Relaxed surfaces of SnP2O7 (R-3)

Miller indices refer to the conventional cell with roughly a = 5.0 Å, c = 18.9 Å. A slab's termination, or an adsorbate's site, needn't be the most stable one. Unless it was free, the lattice is the bulk crystal's, which may come from another functional.

A (01-12) slab (21 O, 6 P and 3 Sn atoms), relaxed in r2SCAN:
30
Lattice="5.0188 0 0 0 6.9809 0 0 0 25.9966" pbc="T T F"
O 1.374 4.953 7.898
O 2.33 0.243 8.759
O 3.813 2.306 8.809
O 3.743 5.258 8.816
P 2.271 5.639 8.964
Sn 0.135 3.908 9.269
O 1.391 2.376 9.484
P 2.692 1.601 9.567
O 1.562 5.25 10.259
O 3.029 1.203 10.998
O 4.373 3.691 11.091
O 1.438 3.176 12.459
P 5.002 3.6 12.465
O 0.887 0.391 12.631
Sn 2.509 1.569 12.998
O 0 5.059 12.998
O 4.132 2.746 13.365
P 0.017 6.518 13.532
O 3.581 6.942 13.538
O 0.646 6.427 14.906
O 1.99 1.934 14.998
O 3.457 4.868 15.738
P 2.327 1.536 16.43
O 3.628 0.762 16.513
Sn 4.884 6.211 16.728
P 2.748 4.479 17.032
O 1.206 0.831 17.188
O 2.689 2.894 17.237
O 1.276 4.86 17.181
O 3.645 5.165 18.099
